Relaxed point defects in Pd6B (C2/c)

Each is one defect in a periodic cell, named by the atoms that it adds and removes. Nearby atoms may have rearranged, and its site needn't be the most stable one. Unless it was free, the lattice is the bulk crystal's, which may come from another functional.

One interstitial C atom (B12CPd72), relaxed in PBEsol with the lattice free:
85
Lattice="-9.8172 -0.0047 0.0085 -0.8523 -4.2513 -9.2247 8.2092 -8.4989 9.2189" pbc="T T T"
Pd -7.785 -5.027 -8.099
Pd -2.884 -5.03 -8.104
B -8.622 -3.577 -6.917
B -3.711 -3.581 -6.925
Pd -2.092 -6.353 -5.756
Pd -6.999 -6.368 -5.744
Pd -4.547 -5.018 -5.738
Pd 0.363 -5.021 -5.741
Pd -6.94 -3.577 -5.75
Pd -2.031 -3.563 -5.745
Pd -3.736 -9.184 -3.483
Pd 1.173 -9.211 -3.497
Pd -6.13 -7.769 -3.493
Pd -1.2 -7.72 -3.523
Pd -3.672 -6.416 -3.492
Pd 1.246 -6.42 -3.493
Pd -6.194 -4.982 -3.489
Pd -1.285 -4.956 -3.491
Pd -8.585 -3.529 -3.495
Pd -3.678 -3.526 -3.498
Pd -6.116 -2.217 -3.512
Pd -1.246 -2.179 -3.485
B 2.848 -9.197 -2.314
B -2.057 -9.057 -2.31
B -4.513 -4.965 -2.305
B 0.399 -4.967 -2.316
Pd 2.013 -10.665 -1.136
Pd -2.889 -10.625 -1.133
Pd -0.379 -9.183 -1.136
Pd 4.527 -9.207 -1.134
Pd 2.016 -7.756 -1.131
Pd -2.917 -7.721 -1.094
Pd -5.36 -6.42 -1.129
Pd -0.441 -6.412 -1.131
Pd -2.827 -4.965 -1.131
Pd 2.078 -4.966 -1.135
Pd -5.348 -3.524 -1.119
Pd -0.432 -3.52 -1.126
Pd -7.774 -2.186 -1.135
Pd -2.905 -2.21 -1.108
Pd -5.244 -0.726 -1.103
Pd -0.402 -0.734 -1.134
Pd 2.81 -12.063 1.123
Pd 0.418 -10.61 1.119
Pd 5.33 -10.61 1.117
Pd -2.028 -9.266 1.123
Pd 2.876 -9.269 1.109
Pd -4.554 -7.822 1.134
Pd 0.37 -7.814 1.117
Pd -2.018 -6.355 1.134
Pd 2.886 -6.355 1.12
Pd -4.473 -5.026 1.121
Pd 0.433 -5.017 1.119
Pd -6.994 -3.572 1.127
Pd -2.081 -3.573 1.133
Pd -4.477 -2.117 1.144
Pd 0.44 -2.107 1.114
Pd -2.105 -12.069 1.155
B -2.868 -7.816 2.303
B 2.055 -7.819 2.29
B -5.312 -3.587 2.307
B -0.392 -3.564 2.299
Pd -1.167 -7.812 3.448
Pd -1.247 -10.61 3.484
Pd 3.663 -10.613 3.457
Pd 1.221 -9.273 3.469
Pd 6.12 -9.266 3.473
Pd 3.734 -7.809 3.47
Pd -3.689 -6.355 3.49
Pd 1.219 -6.358 3.474
Pd -1.235 -5.008 3.483
Pd 3.674 -5.022 3.481
Pd -3.628 -3.565 3.483
Pd 1.292 -3.567 3.47
Pd -0.405 -9.24 5.731
Pd 4.433 -9.223 5.702
Pd -2.855 -7.787 5.729
Pd 2.091 -7.776 5.727
Pd -0.376 -6.375 5.736
Pd 4.535 -6.415 5.732
B 1.365 -9.278 6.907
B 6.034 -9.273 6.912
C -1.206 -7.797 6.913
Pd 0.441 -7.785 8.098
Pd 5.309 -7.769 8.09
